Relaxed crystal structures

Ca[B(OH)4]2·2H2O (P2/c), relaxed in r2SCAN+rVV10:
{"group": "P2/c", "cell": {"a": 7.819, "b": 6.522, "c": 7.876, "beta": 104.43}, "sites": [["Ca", "2e", 0, 0.033, 0.25], ["H", "4g", 0.085, 0.3406, 0.0135], ["H", "4g", 0.2161, 0.4803, 0.2495], ["H", "4g", 0.3391, 0.1623, 0.8077], ["H", "4g", 0.3554, 0.2313, 0.4148], ["H", "4g", 0.3672, 0.3278, 0.0788], ["H", "4g", 0.3764, 0.0897, 0.1001], ["B", "4g", 0.1846, 0.2733, 0.5705], ["O", "4g", 0.0078, 0.225, 0.9646], ["O", "4g", 0.2286, 0.4817, 0.6336], ["O", "4g", 0.2279, 0.2532, 0.4007], ["O", "4g", 0.2718, 0.1129, 0.6931], ["O", "4g", 0.421, 0.2046, 0.0422]]}

Sr2Sn(OH)8 (P21/c), relaxed in r2SCAN+rVV10:
{"group": "P2_1/c", "cell": {"a": 5.956, "b": 11.004, "c": 6.057, "beta": 112.67}, "sites": [["Sr", "4e", 0.2742, 0.1294, 0.6036], ["Sn", "2a", 0, 0, 0], ["O", "4e", 0.0159, 0.173, 0.8693], ["O", "4e", 0.118, 0.561, 0.2425], ["O", "4e", 0.3541, 0.0271, 0.2397], ["O", "4e", 0.4404, 0.7276, 0.4722], ["H", "4e", 0.1445, 0.7, 0.7406], ["H", "4e", 0.2398, 0.6254, 0.3256], ["H", "4e", 0.3594, 0.7418, 0.0716], ["H", "4e", 0.4258, 0.086, 0.1669]]}

Al(OH)3 (P21/c), relaxed in r2SCAN+rVV10:
{"group": "P2_1/n", "cell": {"a": 8.594, "b": 5.033, "c": 9.577, "beta": 93.92}, "sites": [["Al", "4e", 0.1679, 0.5327, 0.9979], ["Al", "4e", 0.3348, 0.0254, 0.9978], ["O", "4e", 0.1774, 0.2188, 0.8873], ["O", "4e", 0.6687, 0.652, 0.8953], ["O", "4e", 0.5, 0.1361, 0.8939], ["O", "4e", 0.9798, 0.6329, 0.8916], ["O", "4e", 0.3002, 0.7178, 0.893], ["O", "4e", 0.8237, 0.1439, 0.8962], ["H", "4e", 0.0749, 0.1402, 0.8742], ["H", "4e", 0.5716, 0.5531, 0.8957], ["H", "4e", 0.4966, 0.111, 0.7928], ["H", "4e", 0.9488, 0.8183, 0.8853], ["H", "4e", 0.2944, 0.7209, 0.7908], ["H", "4e", 0.8084, 0.1593, 0.7941]]}

LiMnO4·3H2O (P63mc), relaxed in r2SCAN:
{"group": "P6_3mc", "cell": {"a": 7.664, "c": 5.362}, "sites": [["Li", "2a", 0, 0, 0], ["Mn", "2b", "1/3", "2/3", 0.228], ["O", "2b", "1/3", "2/3", 0.9322], ["O", "6c", 0.1224, 0.8776, 0.7493], ["O", "6c", 0.4472, 0.5528, 0.3257], ["H", "12d", 0.0661, 0.3334, 0.7609]]}

Ca2Si2O5(OH)2·H2O (Fdd2), relaxed in r2SCAN+rVV10:
{"group": "Fdd2", "cell": {"a": 10.977, "b": 19.677, "c": 5.972}, "sites": [["Ca", "16b", 0.0913, 0.1749, 0], ["H", "16b", 0.0005, 0.1829, 0.4821], ["H", "16b", 0.0477, 0.0296, 0.0744], ["Si", "16b", 0.0914, 0.0664, 0.4966], ["O", "8a", 0, 0, 0.5007], ["O", "8a", 0, 0, 0.9723], ["O", "16b", 0.0352, 0.1247, 0.6528], ["O", "16b", 0.0308, 0.2857, 0.8597], ["O", "16b", 0.122, 0.0875, 0.2453]]}
